Relaxed structures from a DFT study of these cases:
- N on O's site with added F near the interface of amorphous Al2O3 on amorphous InGaZnO4
- N on O's site near the interface of amorphous Al2O3 on amorphous InGaZnO4

They can include metastable forms and reference structures, such as a clean host or a free molecule. Learned potentials proposed many of the starting structures, and made any amorphous part.

A periodic cell (Al52Ga20In20O158Zn20), relaxed in r2SCAN:
270
Lattice="11 0 0 0 11 0 0 0 25.6374" pbc="T T T"
O 7.573 9.468 0.243
O 0.301 9.9 0.241
Ga 8.286 3.676 0.282
In 2.525 3.87 0.492
O 5.69 7.137 0.639
Zn 6.921 0.233 0.719
Zn 3.581 0.503 0.692
Ga 5.757 5.244 0.979
O 8.96 5.284 0.973
In 10.94 6.119 1.111
In 3.544 7.47 1.097
O 1.387 7.688 1.12
In 9.418 9.081 1.09
O 5.914 3.154 1.173
O 3.886 5.258 1.413
O 3.354 9.758 1.547
O 3.139 2.18 1.643
O 9.011 2.591 1.592
O 0.374 0.925 1.748
Zn 10.914 2.836 1.695
Zn 1.479 9.606 1.871
O 0.878 4.436 2.137
O 5.772 0.279 2.338
O 9.69 7.474 2.489
Ga 5.806 2.093 2.635
O 8.787 10.462 2.629
O 6.371 5.399 2.799
Zn 8.484 5.746 2.833
Ga 10.386 0.226 3.147
O 4.262 7.643 3.064
Zn 4.457 4.726 3.309
Ga 2.871 1.972 3.434
In 4.341 9.85 3.416
Zn 8.791 2.777 3.503
O 0.464 9.681 3.55
O 1.126 6.706 3.733
O 4.61 2.79 3.918
O 7.083 2.034 3.998
Ga 1.149 4.835 3.95
In 6.132 7.198 3.998
Ga 10.774 7.916 3.955
O 2.976 0.306 4.114
O 9.366 4.51 4.078
O 1.585 2.906 4.287
O 9.978 1.452 4.403
O 3.037 5.117 4.519
Zn 2.941 7.084 4.516
O 6.042 9.281 4.55
In 7.515 10.871 4.454
O 7.961 6.85 4.92
Zn 1.709 10.153 5.093
O 3.142 8.857 5.21
Ga 5.793 2.335 5.562
Zn 10.973 2.619 5.593
O 5.029 6.691 5.734
O 10.605 7.937 5.748
O 0.593 4.657 5.805
O 8.891 10.135 5.837
In 8.404 4.965 5.851
O 6.41 0.69 6.103
In 2.603 3.816 6.163
O 6.673 3.822 6.367
In 4.814 8.646 6.487
O 4.138 2.347 6.567
In 8.653 8.176 6.574
Zn 0.141 6.292 6.684
O 0.972 10.484 6.843
Zn 5.42 5.283 6.945
O 1.385 2.283 7.03
O 9.612 2.419 7.139
In 9.911 0.219 7.305
Zn 2.707 0.788 7.276
O 9.239 6.137 7.389
O 6.779 8.751 7.537
O 4.129 10.406 7.585
O 1.546 7.171 7.656
O 3.69 4.653 7.812
Ga 0.932 8.88 7.855
In 6.298 10.896 8.052
Ga 4.318 2.868 8.411
O 10.118 8.927 8.405
In 7.919 2.743 8.451
O 4.296 7.782 8.553
O 8.271 0.369 8.673
O 5.95 1.949 8.719
In 0.252 2.9 8.695
O 6.22 5.653 8.687
Zn 2.912 6.324 8.697
O 3.053 1.649 9.183
O 7.269 4.761 9.194
Ga 3.764 9.47 9.235
Zn 9.12 5.624 9.303
O 1.94 9.557 9.305
O 10.876 0.898 9.362
In 6.277 7.72 9.377
O 9.541 3.709 9.594
O 1.586 3.99 9.903
O 5.487 9.878 9.896
Zn 1.616 0.288 10.003
Ga 9.842 8.131 10.063
O 8.129 7.351 10.211
O 4.545 3.489 10.258
O 10.66 6.526 10.37
In 9.239 0.368 10.612
Zn 5.924 2.094 10.722
O 2.978 6.42 10.715
O 7.831 1.926 10.806
Ga 2.745 2.813 10.796
Ga 4.292 5.098 11.075
O 9.805 9.489 11.331
O 5.536 6.388 11.383
In 1.102 5.431 11.46
O 1.959 1.353 11.563
O 3.321 9.396 11.64
In 9.113 3.264 11.665
Zn 5.117 10.403 11.859
Zn 7.552 6.557 11.96
Ga 4.211 7.685 11.95
O 3.089 4.172 12.236
O 5.186 1.243 12.267
O 10.923 3.828 12.274
O 5.766 8.672 12.382
O 7.993 4.786 12.469
O 10.015 1.138 12.605
Ga 0.842 1.292 12.982
Ga 9.809 8.933 13.097
Ga 2.308 9.215 13.23
O 8.274 7.857 13.314
O 0.578 8.3 13.304
O 3.235 7.449 13.469
O 0.922 5.6 13.634
Ga 5.991 1.896 13.76
O 7.802 2.307 13.913
O 5.769 3.766 13.874
Zn 3.903 4.244 13.948
Ga 6.699 8.684 13.942
O 1.478 10.802 13.871
Al 0.081 4.106 14.056
Al 7.643 4.155 14.075
O 1 2.583 14.249
O 6.581 10.473 14.255
Al 0.748 7.043 14.546
O 9.565 9.983 14.58
In 9.238 1.049 14.774
O 9.436 4.1 14.822
O 7.348 5.624 15.087
O 3.129 9.336 15.052
O 4.08 5.777 15.339
Al 3.642 7.611 15.291
O 5.721 7.717 15.326
O 5.377 1.521 15.513
O 10.248 7.274 15.452
Al 1.938 10.501 15.611
O 3.118 3.491 15.706
O 1.967 6.904 15.773
Al 6.289 0.038 15.867
Al 5.755 5.848 15.901
Al 8.71 6.492 15.894
Al 1.324 2.553 16.032
O 0.703 4.327 16.043
Al 9.866 8.993 16.029
Al 2.398 5.166 16.094
O 2.224 1.072 16.281
O 10.484 1.984 16.328
O 7.952 0.351 16.387
O 8.238 8.225 16.352
O 0.486 9.704 16.374
Al 4.613 2.833 16.467
Al 9.768 3.662 16.634
O 5.706 4.202 16.78
O 5.57 9.805 16.876
Al 6.571 8.27 16.987
O 8.053 2.932 17.23
O 8.932 5.261 17.181
O 3.937 7.728 17.297
O 6.591 6.444 17.457
Al 7.262 4.474 17.604
O 2.737 10.241 17.691
Al 7.937 1.297 17.86
O 2.522 5.261 17.852
Al 4.184 9.361 17.857
O 4.239 2.042 17.968
O 1.513 2.642 18.03
Al 2.609 1.108 18.143
Al 0.991 9.644 18.089
Al 2.731 6.935 18.343
O 10.314 3.577 18.468
O 6.48 0.649 18.643
Al 1.153 4.369 18.646
O 1.379 8.012 18.584
O 10.198 9.164 18.584
Al 10.906 1.882 18.74
O 0.877 0.277 18.834
O 9.352 0.938 18.835
O 6.815 8.571 18.751
O 0.124 5.81 18.884
Al 9.461 5.108 19.224
Al 7.226 6.85 19.196
O 7.488 4.796 19.337
Al 10.701 7.501 19.304
O 8.96 6.888 19.395
Al 5.097 1.583 19.488
O 4.564 9.386 19.635
Al 9.49 10.377 19.673
Al 6.39 10.032 19.801
O 3.319 0.934 19.899
O 3.475 6.777 19.942
O 1.896 4.281 20.337
O 5.965 6.436 20.382
O 0.478 1.97 20.482
O 5.995 2.848 20.454
O 7.997 10.27 20.522
Al 1.004 0.237 20.737
Al 6.17 4.66 20.786
Al 4.855 7.808 20.751
O 2.083 9.783 20.845
O 5.558 0.4 20.871
O 9.808 4.715 20.936
Al 3.764 10.515 20.949
O 0.128 7.507 21.025
Al 2.972 5.512 21.059
O 10.465 10.417 21.095
Al 1.344 3.048 21.499
O 6.215 8.831 21.453
O 4.39 4.599 21.632
Al 6.599 1.686 21.818
Al 0.075 5.806 21.831
Al 1.686 8.2 21.786
O 3.63 8.259 22.02
Al 7.614 9.647 22.135
O 8.276 2.338 22.218
O 1.847 6.303 22.161
O 7.217 4.866 22.282
Al 8.896 4.193 22.378
O 1.035 0.498 22.541
O 2.723 2.487 22.516
O 0.466 4.008 22.648
O 3.882 10.946 22.759
Al 4.164 3.416 22.938
Al 10.636 10.26 22.883
O 6.99 0.116 23.005
O 9.076 9.084 22.976
O 5.618 2.428 23.123
O 9.783 5.949 23.082
Al 2.498 0.881 23.328
O 0.8 8.887 23.28
O 5.035 6.415 23.591
Al 4.152 7.883 23.644
Al 6.599 5.757 23.686
Al 5.361 10.804 23.741
Al 8.714 1.701 23.838
Al 9.279 7.471 23.761
O 10.018 0.526 24.176
O 9.33 3.517 24.167
O 7.581 7.165 24.192
Al 0.104 3.922 24.339
O 5.366 9.101 24.253
O 4.071 3.487 24.709
O 2.833 7.993 24.766
O 2.166 0.557 24.983
Al 5.72 2.606 25.017
O 6.686 4.568 25.043
Al 1.052 8.39 25.017
O 7.51 1.927 25.134
O 5.201 0.792 25.21
O 1.03 5.142 25.185
O 10.276 7.669 25.21
Al 6.562 8.21 25.216
O 0.583 2.574 25.372
Al 0.456 0.73 25.53

A periodic cell (Al52FGa20In20NO157Zn20, charge -2), relaxed in r2SCAN:
271
Lattice="11 0 0 0 11 0 0 0 25.6374" pbc="T T T"
O 7.581 9.497 0.189
O 0.296 9.929 0.255
Ga 8.274 3.744 0.353
In 2.552 3.952 0.465
Zn 6.92 0.264 0.63
O 5.648 7.198 0.6
Zn 3.607 0.507 0.702
Ga 5.681 5.313 1.02
O 5.876 3.255 1.125
O 8.926 5.341 1.094
In 3.535 7.498 1.121
In 9.406 9.085 1.063
In 10.909 6.147 1.189
O 1.355 7.717 1.154
O 3.83 5.366 1.292
O 3.089 2.22 1.578
O 3.339 9.759 1.566
O 0.422 0.997 1.746
O 9.092 2.687 1.651
Zn 10.992 2.926 1.702
Zn 1.471 9.639 1.899
O 5.675 0.338 2.164
O 0.922 4.534 2.196
O 8.816 10.609 2.419
Ga 5.708 2.128 2.507
O 9.633 7.534 2.542
O 6.367 5.572 2.775
Zn 8.413 5.766 3.001
Ga 10.382 0.303 3.075
O 4.145 7.627 3.137
Ga 2.796 2.036 3.375
O 0.38 9.724 3.535
In 4.282 9.88 3.482
Zn 8.82 2.858 3.591
O 7.119 1.994 3.714
O 4.523 2.684 3.827
O 1.019 6.723 3.821
O 6.191 9.191 3.769
Zn 4.89 4.672 3.879
O 2.811 0.327 3.96
Ga 1.32 4.869 4.035
Ga 10.693 7.987 4.004
In 7.32 10.858 4.005
O 1.501 2.971 4.228
In 5.972 7.23 4.214
O 9.269 4.547 4.319
Zn 2.806 7.17 4.428
O 10.063 1.421 4.479
O 3.173 5.201 4.623
O 7.83 6.853 5.036
Zn 1.631 10.342 5.113
O 6.192 4.217 5.23
O 2.989 8.956 5.176
Ga 5.863 2.365 5.359
O 5.82 0.47 5.467
O 8.46 10.074 5.586
Zn 0.337 2.839 5.762
O 10.502 8.081 5.794
O 0.891 4.868 5.981
In 8.052 4.91 6.005
O 5.054 7.083 6.144
F 7.682 2.145 6.22
In 9.7 0.508 6.414
In 2.903 4.232 6.565
In 8.545 8.171 6.618
O 4.472 2.667 6.699
Zn 0.149 6.473 6.747
O 0.632 10.658 6.698
In 3.778 8.446 7.035
O 1.788 2.508 7.199
O 10.043 2.504 7.153
O 9.277 6.234 7.419
In 6.388 10.869 7.398
Zn 3.273 1.291 7.526
O 4.166 10.521 7.541
Zn 5.716 5.99 7.573
O 1.685 7.677 7.585
O 6.952 8.854 7.848
N 7.081 4.395 7.919
Ga 0.73 9.276 7.903
O 8.44 0.353 8.102
O 4.09 4.959 8.061
Ga 5.353 3.44 8.242
In 8.183 2.52 8.41
O 6.157 1.711 8.542
O 10.051 8.965 8.656
In 0.351 2.908 8.814
Zn 8.361 5.442 9.059
O 4.154 8.368 9.111
O 1.859 9.688 9.378
Ga 3.87 10.234 9.445
O 3.34 1.104 9.543
O 5.931 6.306 9.52
O 9.483 3.758 9.597
Zn 2.224 7.607 9.59
O 10.921 1.071 9.72
In 6.315 8.309 9.784
O 1.855 3.77 9.894
In 9.309 10.837 9.941
O 4.852 3.463 10.133
O 5.667 10.362 10.129
Ga 10.019 7.8 10.156
Zn 1.56 0.335 10.324
O 8.347 7.02 10.281
O 0.524 6.819 10.383
Zn 6.087 1.356 10.469
Ga 4.687 5.293 10.457
O 8.069 1.438 10.596
Ga 3.154 2.697 10.838
O 3.203 6.444 10.816
O 9.791 9.318 11.301
In 1.424 5.171 11.491
In 9.224 2.832 11.607
O 2.167 1.387 11.779
O 3.41 9.396 11.831
Zn 7.501 6.232 11.957
Ga 4.233 7.51 12.037
O 10.952 3.769 12.14
O 5.424 5.922 12.139
O 5.906 8.449 12.055
O 5.239 1.303 12.22
O 3.149 4.057 12.179
Zn 5.127 10.367 12.246
O 8.121 4.476 12.387
O 10.16 1.189 12.849
Ga 0.989 1.327 13.123
Ga 9.821 8.873 13.081
O 8.324 7.701 13.247
Ga 2.322 9.181 13.334
Zn 4.345 4.778 13.44
O 0.596 8.258 13.385
O 3.239 7.41 13.551
Ga 5.956 2.029 13.702
O 0.926 5.5 13.68
Ga 6.726 8.441 13.791
O 7.803 2.19 13.887
Al 0.041 4.015 13.878
O 1.5 10.766 13.977
O 5.893 3.824 14.077
Al 7.779 4.045 14.061
O 6.327 10.213 14.062
O 1.044 2.662 14.361
Al 0.777 6.948 14.58
O 9.517 9.899 14.56
In 9.325 1.027 14.798
O 9.527 3.962 14.831
O 7.475 5.566 15.041
O 3.152 9.275 15.137
O 5.773 7.617 15.245
O 4.142 5.71 15.324
Al 3.674 7.54 15.347
O 5.331 1.438 15.397
O 10.277 7.19 15.49
Al 1.961 10.445 15.7
Al 6.223 10.93 15.667
Al 5.841 5.691 15.825
O 2.007 6.813 15.805
O 3.092 3.423 15.861
Al 8.731 6.442 15.964
Al 9.887 8.921 15.988
Al 1.41 2.558 16.122
Al 2.503 5.083 16.123
O 7.867 0.278 16.247
O 2.238 1.022 16.331
O 10.542 1.904 16.416
Al 4.619 2.761 16.421
O 0.728 4.29 16.429
O 8.268 8.179 16.363
O 0.473 9.653 16.409
Al 9.863 3.603 16.67
O 5.75 4.108 16.796
O 5.579 9.75 16.798
Al 6.574 8.209 16.933
O 8.086 2.818 17.207
O 8.945 5.162 17.194
O 3.992 7.69 17.302
O 6.633 6.388 17.39
Al 7.3 4.339 17.613
O 2.74 10.175 17.71
Al 7.927 1.167 17.773
Al 4.221 9.336 17.839
O 4.304 1.933 17.937
O 2.628 5.241 17.897
O 1.545 2.558 18.126
Al 0.985 9.586 18.128
Al 2.64 1.063 18.169
Al 2.773 6.91 18.349
O 10.286 3.5 18.53
Al 1.139 4.348 18.485
O 6.508 0.549 18.645
O 1.397 7.954 18.591
O 10.216 9.098 18.636
Al 10.903 1.816 18.727
O 6.799 8.52 18.711
O 9.342 0.831 18.773
O 0.873 0.211 18.873
O 0.107 5.769 18.852
Al 7.221 6.796 19.144
Al 9.47 5.048 19.232
O 7.487 4.736 19.33
Al 10.703 7.44 19.301
O 8.95 6.832 19.381
Al 5.134 1.514 19.474
O 4.579 9.355 19.629
Al 9.496 10.321 19.685
Al 6.404 9.979 19.788
O 3.352 0.886 19.901
O 3.478 6.786 19.971
O 1.839 4.292 20.308
O 5.965 6.4 20.342
O 6.013 2.804 20.439
O 0.44 1.919 20.508
O 8.003 10.203 20.526
Al 0.981 0.205 20.76
Al 6.167 4.629 20.763
Al 4.865 7.771 20.769
O 2.063 9.757 20.849
O 5.586 0.357 20.878
O 9.8 4.707 20.96
Al 2.947 5.483 21.023
O 0.128 7.468 21.024
Al 3.76 10.461 20.953
O 10.442 10.395 21.127
Al 1.31 3.053 21.457
O 6.226 8.783 21.461
O 4.379 4.571 21.579
Al 6.617 1.667 21.812
Al 0.086 5.782 21.837
Al 1.678 8.18 21.791
O 3.631 8.302 22.022
Al 7.604 9.63 22.146
O 8.281 2.348 22.248
O 1.866 6.294 22.168
O 7.2 4.871 22.276
Al 8.877 4.209 22.395
O 2.698 2.473 22.474
O 1.026 0.454 22.569
O 0.479 4.011 22.658
O 3.87 10.958 22.745
Al 4.149 3.393 22.883
Al 10.621 10.252 22.91
O 6.988 0.112 23.005
O 9.067 9.09 23.005
O 5.629 2.444 23.092
O 9.79 5.955 23.095
Al 2.488 0.887 23.324
O 0.769 8.854 23.294
O 5.026 6.447 23.518
Al 6.58 5.778 23.677
Al 4.135 7.907 23.651
Al 5.347 10.832 23.719
Al 9.276 7.474 23.772
Al 8.733 1.753 23.878
O 10.013 0.551 24.201
O 9.321 3.557 24.197
O 7.569 7.184 24.183
O 5.35 9.134 24.242
Al 0.096 3.957 24.345
O 4.058 3.514 24.644
O 2.816 8.015 24.777
O 2.177 0.565 24.985
Al 5.716 2.679 24.98
O 6.691 4.62 25.046
Al 1.042 8.398 25.042
O 5.188 0.853 25.158
O 7.515 1.973 25.169
O 0.972 5.184 25.219
O 10.251 7.68 25.239
Al 6.55 8.243 25.201
O 0.591 2.605 25.36
Al 0.475 0.765 25.532

A periodic cell (Al52FGa20In20NO157Zn20, charge +3, net moment 1 μB), relaxed in r2SCAN:
271
Lattice="11 0 0 0 11 0 0 0 25.6374" pbc="T T T"
Ga 8.326 3.702 0.228
O 7.569 9.489 0.238
O 0.298 9.923 0.274
In 2.589 3.951 0.491
Zn 6.947 0.269 0.703
Zn 3.542 0.547 0.676
O 5.721 7.17 0.702
O 9.004 5.317 0.926
Ga 5.71 5.272 1.05
In 10.961 6.138 1.087
In 3.576 7.488 1.102
In 9.413 9.121 1.054
O 5.853 3.237 1.179
O 1.392 7.714 1.183
O 3.864 5.346 1.404
O 3.078 2.215 1.635
O 9.095 2.664 1.577
Zn 0.01 2.908 1.633
O 3.358 9.824 1.61
O 0.42 0.981 1.764
Zn 1.481 9.65 1.886
O 0.903 4.526 2.192
O 5.885 0.38 2.391
O 9.607 7.531 2.512
O 8.797 10.649 2.453
Ga 5.81 2.2 2.631
Zn 8.461 5.784 2.729
O 6.412 5.522 2.877
Ga 10.373 0.316 3.108
O 4.222 7.666 3.102
Ga 2.831 2.038 3.429
Zn 8.907 2.829 3.466
O 0.373 9.722 3.534
In 4.266 9.884 3.512
Zn 4.803 4.725 3.825
O 4.562 2.732 3.921
O 0.988 6.728 3.947
O 7.133 2.273 3.955
Ga 1.269 4.853 4.004
Ga 10.651 7.997 3.969
O 2.902 0.379 4.147
O 9.317 4.603 4.096
In 7.329 10.963 4.085
In 6.001 7.293 4.201
O 1.582 2.99 4.34
Zn 2.853 7.139 4.345
O 6.085 9.324 4.29
O 10.1 1.491 4.519
O 3.112 5.191 4.618
O 7.834 6.909 5.109
O 2.947 8.894 5.129
Zn 1.604 10.253 5.051
O 8.758 10.131 5.387
Ga 5.763 2.457 5.553
O 5.882 4.426 5.589
In 7.93 4.857 5.556
Zn 0.204 2.85 5.747
O 6.254 0.697 5.799
O 10.463 8.051 5.794
O 0.805 4.828 5.974
O 4.937 6.942 6.039
In 2.808 4.032 6.43
In 9.807 0.496 6.497
Zn 0.544 6.616 6.46
In 8.51 8.372 6.482
F 7.536 2.986 6.634
O 4.224 2.398 6.693
O 0.784 10.68 6.749
In 3.838 8.375 6.955
Zn 2.839 0.927 7.184
O 1.61 2.458 7.212
O 9.948 2.485 7.24
Zn 5.404 5.55 7.259
O 4.096 10.397 7.423
N 8.745 5.435 7.567
O 1.752 7.712 7.582
O 9.544 6.385 7.673
In 6.294 10.827 7.657
O 6.966 8.773 7.764
Ga 0.79 9.294 7.972
O 8.418 0.271 8.106
O 3.954 4.573 8.147
In 8.181 2.342 8.569
Ga 4.431 2.699 8.628
O 6.124 1.893 8.705
O 10.105 9.006 8.695
In 0.286 2.957 8.853
O 6.147 5.826 9.132
O 4.284 8.226 9.064
O 3.374 1.132 9.218
O 1.969 9.685 9.397
Ga 3.892 10.135 9.364
O 10.956 1.044 9.616
Zn 8.005 5.251 9.649
Zn 2.207 7.521 9.566
O 9.203 3.755 9.708
In 6.365 8.124 9.679
O 5.745 10.339 9.796
O 1.668 3.868 10.028
In 9.381 10.803 10.004
Zn 1.675 0.458 10.171
Ga 4.667 5.249 10.219
Ga 9.964 7.827 10.191
O 8.242 7.088 10.31
O 4.537 3.398 10.413
O 0.463 6.841 10.363
Zn 6.134 1.177 10.586
O 8.092 1.35 10.613
O 3.225 6.383 10.703
Ga 2.887 2.983 11.222
O 9.767 9.291 11.354
In 1.163 5.283 11.623
O 2.173 1.394 11.727
O 3.429 9.377 11.746
In 9.129 2.731 11.818
O 5.459 5.925 11.88
Ga 4.257 7.499 11.912
O 5.933 8.475 11.987
O 5.204 1.209 12.232
Zn 7.495 6.35 12.164
O 10.893 3.647 12.26
O 8.099 4.552 12.345
O 2.824 4.247 12.531
Zn 5.009 10.317 12.459
O 10.109 1.001 12.8
Ga 0.924 1.256 13.05
Ga 9.832 8.965 13.17
O 8.326 7.766 13.31
Ga 2.319 9.11 13.271
Zn 4.361 4.917 13.384
O 0.578 8.272 13.406
O 3.3 7.371 13.451
O 0.56 5.607 13.647
Ga 5.925 2.048 13.661
O 7.794 2.193 13.703
Ga 6.714 8.479 13.818
O 1.559 10.736 13.864
O 5.875 3.858 13.969
Al 7.742 4.077 14.031
Al 0.036 3.987 14.054
O 6.263 10.225 14.078
O 0.969 2.512 14.341
Al 0.661 6.991 14.645
O 9.51 9.935 14.671
In 9.312 1.064 14.815
O 9.416 3.804 14.841
O 7.472 5.6 15.014
O 3.172 9.255 15.054
O 5.748 7.627 15.232
O 4.145 5.712 15.303
Al 3.681 7.53 15.291
O 5.327 1.479 15.351
O 10.248 7.251 15.648
Al 1.986 10.448 15.594
O 2.009 6.798 15.715
Al 6.186 10.964 15.683
O 3.075 3.419 15.816
Al 5.835 5.714 15.821
Al 8.671 6.505 16.015
Al 1.419 2.529 16.077
O 0.664 4.278 16.096
Al 2.463 5.066 16.057
O 7.822 0.358 16.226
Al 9.866 8.983 16.154
O 2.263 1 16.288
O 0.539 9.662 16.345
Al 4.608 2.788 16.385
O 8.202 8.239 16.369
O 10.538 1.885 16.496
Al 9.826 3.596 16.667
O 5.761 4.12 16.75
O 5.565 9.77 16.808
Al 6.535 8.227 16.944
O 8.947 5.181 17.197
O 8.088 2.845 17.262
O 3.979 7.691 17.275
O 6.648 6.393 17.381
Al 7.285 4.364 17.615
O 2.775 10.186 17.717
Al 7.907 1.186 17.784
O 2.513 5.236 17.837
O 4.319 1.954 17.898
Al 4.228 9.326 17.857
O 1.555 2.577 18.049
Al 1.044 9.606 18.044
Al 2.668 1.071 18.117
Al 2.753 6.9 18.296
O 10.341 3.536 18.502
O 10.167 9.095 18.451
Al 10.894 1.79 18.611
Al 1.169 4.297 18.615
O 1.371 7.958 18.553
O 6.5 0.556 18.659
O 6.769 8.512 18.728
O 0.872 0.196 18.826
O 9.33 0.82 18.757
O 0.143 5.745 19.003
Al 9.453 5.032 19.241
Al 7.218 6.798 19.156
Al 10.696 7.447 19.181
O 7.482 4.77 19.337
Al 5.13 1.552 19.443
O 8.972 6.848 19.375
Al 9.491 10.294 19.621
O 4.579 9.37 19.65
Al 6.408 9.991 19.791
O 3.359 0.938 19.872
O 3.486 6.769 19.906
O 1.916 4.21 20.307
O 0.444 1.91 20.441
O 5.968 2.84 20.446
O 5.965 6.415 20.37
O 8.02 10.177 20.52
Al 0.987 0.198 20.696
Al 4.857 7.789 20.749
Al 6.144 4.65 20.783
O 5.582 0.382 20.884
O 2.135 9.793 20.861
Al 3.81 10.552 20.931
O 9.733 4.652 20.978
Al 2.964 5.474 20.959
O 0.136 7.514 20.99
O 10.5 10.265 21.041
Al 1.344 2.976 21.451
O 6.196 8.809 21.492
O 4.355 4.61 21.646
Al 6.562 1.678 21.797
Al 0.003 5.671 21.84
Al 1.752 8.275 21.814
O 1.727 6.346 21.964
O 3.616 8.166 22.05
Al 7.608 9.617 22.146
O 8.236 2.29 22.208
O 7.168 4.84 22.304
Al 8.79 4.079 22.371
O 0.995 0.47 22.516
O 2.718 2.431 22.49
O 0.54 4.012 22.621
O 3.889 10.917 22.764
Al 4.141 3.383 22.917
Al 10.621 10.234 22.86
O 7.028 0.111 23.048
O 9.086 9.061 22.976
O 5.606 2.404 23.127
O 9.82 5.964 23.114
Al 2.474 0.835 23.3
O 0.806 8.874 23.284
Al 6.593 5.755 23.719
O 5.029 6.415 23.682
Al 4.169 7.892 23.679
Al 8.634 1.597 23.822
Al 9.282 7.463 23.788
Al 5.365 10.82 23.766
O 9.325 3.493 24.12
O 9.99 0.487 24.173
O 7.585 7.166 24.213
Al 0.105 3.913 24.301
O 5.363 9.117 24.286
O 4.066 3.494 24.687
O 2.827 8.015 24.792
O 2.143 0.528 24.962
Al 5.71 2.646 25.022
Al 1.059 8.422 25.041
O 6.706 4.579 25.08
O 5.201 0.814 25.245
O 7.505 1.949 25.169
O 1.03 5.127 25.181
O 10.29 7.695 25.236
Al 6.564 8.213 25.234
O 0.566 2.569 25.34
Al 0.443 0.746 25.513
